Relaxed structures: R-3 CaSnF6(01-12) on Pn-3m Cu2O(111)

2 cells of CaSnF6(01-12) on 2 of Cu2O(111), with [01-1-1] along [10-1]; the film is strained by +1.8% and +0.3% in the plane and +0.2% along its normal. The learned potential PET-MAD placed the film on the substrate, for up to three pairs of terminations. DFT then relaxed up to 6 Å on each side of the interface, with the rest of the substrate held and the rest of the film rigid, and the same atoms of each slab alone.

The interface (10 Ca, 72 Cu, 60 F, 36 O and 10 Sn atoms), relaxed in r2SCAN+rVV10:
188
Lattice="5.996 0 0 0 10.3853 0 0 0 53.76" pbc="T T F"
O 2.999 1.243 6.595
O 0.001 6.436 6.595
Cu 1.519 0.443 7.249
Cu 4.517 5.636 7.249
Cu 4.487 0.474 7.265
Cu 2.973 2.923 7.261
Cu 1.489 5.667 7.265
Cu 5.971 8.116 7.261
Cu 0.066 2.376 7.478
Cu 3.064 7.569 7.478
O 2.997 4.707 7.751
O 5.995 9.9 7.751
O 5.98 3.453 9.04
O 2.982 8.646 9.04
Cu 3.002 4.97 9.59
Cu 5.988 5.177 9.619
Cu 0.004 10.162 9.59
Cu 2.99 10.37 9.619
Cu 1.473 2.617 9.713
Cu 4.5 2.603 9.706
Cu 1.502 7.796 9.706
Cu 4.471 7.809 9.713
O 2.985 1.713 10.226
O 5.983 6.906 10.226
O 0 0 11.424
O 2.998 5.193 11.424
Cu 0 1.731 12.036
Cu 2.998 1.731 12.036
Cu 1.499 4.327 12.036
Cu 4.497 4.327 12.036
Cu 0 6.923 12.036
Cu 2.998 6.923 12.036
Cu 1.499 9.52 12.036
Cu 4.497 9.52 12.036
O 0 3.462 12.648
O 2.998 8.654 12.648
O 2.998 1.731 13.872
O 0 6.923 13.872
Cu 1.499 0.865 14.484
Cu 4.497 0.865 14.484
Cu 0 3.462 14.484
Cu 2.998 3.462 14.484
Cu 1.499 6.058 14.484
Cu 4.497 6.058 14.484
Cu 0 8.654 14.484
Cu 2.998 8.654 14.484
O 0 0 15.096
O 2.998 5.193 15.096
O 0 3.462 16.32
O 2.998 8.654 16.32
Cu 0 0 16.932
Cu 2.998 0 16.932
Cu 1.499 2.596 16.932
Cu 4.497 2.596 16.932
Cu 0 5.193 16.932
Cu 2.998 5.193 16.932
Cu 1.499 7.789 16.932
Cu 4.497 7.789 16.932
O 2.998 1.731 17.544
O 0 6.923 17.544
O 0 0 18.768
O 2.998 5.193 18.768
Cu 0 1.731 19.38
Cu 2.998 1.731 19.38
Cu 1.499 4.327 19.38
Cu 4.497 4.327 19.38
Cu 0 6.923 19.38
Cu 2.998 6.923 19.38
Cu 1.499 9.52 19.38
Cu 4.497 9.52 19.38
O 0 3.462 19.992
O 2.998 8.654 19.992
O 2.998 1.731 21.216
O 0 6.923 21.216
Cu 1.499 0.865 21.828
Cu 4.497 0.865 21.828
Cu 0 3.462 21.828
Cu 2.998 3.462 21.828
Cu 1.499 6.058 21.828
Cu 4.497 6.058 21.828
Cu 0 8.654 21.828
Cu 2.998 8.654 21.828
O 0 -0.001 22.444
O 2.998 5.19 22.472
O 0.021 3.355 23.641
O 2.991 8.667 23.655
Cu 0.014 5.085 24.225
Cu 1.502 7.769 24.205
Cu 4.482 7.773 24.212
Cu 0.001 0 24.283
Cu 1.536 2.533 24.262
Cu 4.503 2.532 24.263
Cu 3.025 5.24 24.323
Cu 3.002 10.339 24.389
O 5.992 6.85 24.682
O 3.019 1.692 24.937
O 5.985 10.378 26.119
O 3.059 5.314 26.17
Cu 5.982 7.244 26.446
Cu 0.024 1.793 26.533
Cu 1.481 4.359 26.555
Cu 4.639 4.358 26.564
Cu 4.391 9.53 26.63
Cu 3.044 2.205 26.697
Cu 1.57 9.544 26.661
Cu 3.031 7.071 26.779
O 0.07 3.432 27.308
O 2.976 8.748 27.658
F 0.011 7.856 28.144
F 3.04 2.74 28.52
F 4.624 0.028 29.189
F 1.964 5.46 29.18
F 1.812 0.379 29.272
F 4.676 4.941 29.288
Sn 3.058 9.252 29.647
Ca 0.032 1.661 29.774
Ca 0.089 6.606 29.895
Sn 3.074 4.064 30.015
F 4.152 7.689 30.165
F 1.512 8.254 30.349
F 1.393 3.232 30.594
F 4.28 2.704 30.801
F 3.365 9.896 31.504
F 3.294 5.036 31.699
F 0.417 0.74 31.83
F 0.455 5.754 31.905
F 2.449 2.234 33.094
F 2.419 7.457 33.087
F 5.668 8.133 33.062
F 5.717 3.011 33.199
Sn 0.749 1.399 33.663
Ca 3.744 3.998 33.663
Sn 0.749 6.591 33.663
Ca 3.744 9.19 33.663
F 1.796 5.014 34.229
F 1.796 10.207 34.229
F 5.058 0.549 34.257
F 5.058 5.742 34.257
F 1.069 2.174 35.455
F 1.069 7.367 35.455
F 4.109 3.219 35.743
F 4.109 8.412 35.743
F 0.119 4.846 36.942
F 0.119 10.039 36.942
F 3.379 0.381 36.971
F 3.379 5.573 36.971
Ca 1.428 1.401 37.535
Sn 4.428 3.995 37.535
Ca 1.428 6.594 37.535
Sn 4.428 9.188 37.535
F 5.476 2.418 38.101
F 2.741 3.145 38.128
F 5.476 7.61 38.101
F 2.741 8.338 38.128
F 4.749 4.77 39.327
F 4.749 9.963 39.327
F 1.792 0.623 39.615
F 1.792 5.815 39.615
F 3.798 2.25 40.813
F 1.062 2.977 40.843
F 3.798 7.442 40.813
F 1.062 8.17 40.843
Sn 2.111 1.399 41.407
Ca 5.107 3.998 41.406
Sn 2.111 6.591 41.407
Ca 5.107 9.19 41.406
F 0.423 0.555 41.992
F 3.172 5.026 41.966
F 0.423 5.747 41.992
F 3.172 10.218 41.966
F 2.395 2.188 43.194
F 2.395 7.381 43.194
F 5.429 3.265 43.529
F 5.429 8.458 43.529
F 4.53 0.317 44.748
F 1.386 4.846 44.72
F 4.53 5.51 44.748
F 1.386 10.039 44.72
Ca 2.657 1.41 45.234
Ca 2.657 6.603 45.234
Sn 5.686 4.001 45.355
Sn 5.686 9.194 45.355
F 0.777 2.413 45.841
F 0.777 7.606 45.841
F 4.008 3.061 45.901
F 4.008 8.254 45.901
F 5.935 4.855 47.054
F 5.935 10.047 47.054

The strained slab of R-3 CaSnF6(01-12) alone (10 Ca, 60 F and 10 Sn atoms), relaxed in r2SCAN+rVV10:
80
Lattice="5.996 0 0 0 10.3853 0 0 0 32" pbc="T T F"
F 2.204 7.898 6.675
F 4.137 2.596 6.787
F 4.475 10.117 7.21
F 2.247 5.131 7.323
F 1.747 0.028 7.601
F 5.013 4.873 7.782
Ca 0.538 6.518 8.029
Ca 5.918 1.301 8.086
Sn 3.067 9.007 8.054
Sn 3.397 3.772 8.178
F 4.519 7.651 8.209
F 1.697 2.749 8.295
F 1.673 8.103 9.137
F 4.434 2.495 9.302
F 3.655 9.806 9.766
F 3.185 4.719 9.889
F 0.505 0.585 10.13
F 0.508 5.759 10.133
F 2.516 2.12 11.361
F 5.769 8.066 11.413
F 5.828 2.931 11.51
F 2.566 7.285 11.464
Sn 0.824 1.293 11.946
Ca 3.819 3.891 11.946
Sn 0.824 6.485 11.946
Ca 3.819 9.084 11.946
F 5.133 0.443 12.54
F 1.872 4.908 12.512
F 5.133 5.635 12.54
F 1.872 10.101 12.512
F 1.144 2.068 13.738
F 1.144 7.261 13.738
F 4.184 3.113 14.026
F 4.184 8.306 14.026
F 0.194 4.74 15.225
F 0.194 9.933 15.225
F 3.454 0.275 15.255
F 3.454 5.467 15.255
Ca 1.503 1.295 15.818
Sn 4.503 3.889 15.818
Ca 1.503 6.488 15.818
Sn 4.503 9.082 15.818
F 5.551 2.312 16.384
F 2.817 3.039 16.412
F 5.551 7.504 16.384
F 2.817 8.232 16.412
F 4.824 4.664 17.61
F 4.824 9.857 17.61
F 1.867 0.517 17.898
F 1.867 5.709 17.898
F 3.873 2.144 19.096
F 1.137 2.871 19.126
F 3.873 7.336 19.096
F 1.137 8.063 19.126
Sn 2.187 1.293 19.69
Ca 5.182 3.891 19.689
Sn 2.187 6.485 19.69
Ca 5.182 9.084 19.689
F 3.248 4.92 20.249
F 3.248 10.112 20.249
F 0.498 0.448 20.276
F 0.498 5.641 20.276
F 2.47 2.082 21.477
F 2.47 7.275 21.477
F 5.504 3.159 21.812
F 5.504 8.352 21.812
F 4.606 0.211 23.031
F 1.461 4.74 23.003
F 4.606 5.403 23.031
F 1.461 9.933 23.003
Ca 2.732 1.304 23.517
Ca 2.732 6.497 23.517
Sn 5.761 3.895 23.639
Sn 5.761 9.088 23.639
F 0.852 2.307 24.124
F 0.852 7.499 24.124
F 4.083 2.955 24.184
F 4.083 8.148 24.184
F 0.015 4.749 25.337
F 0.015 9.941 25.337
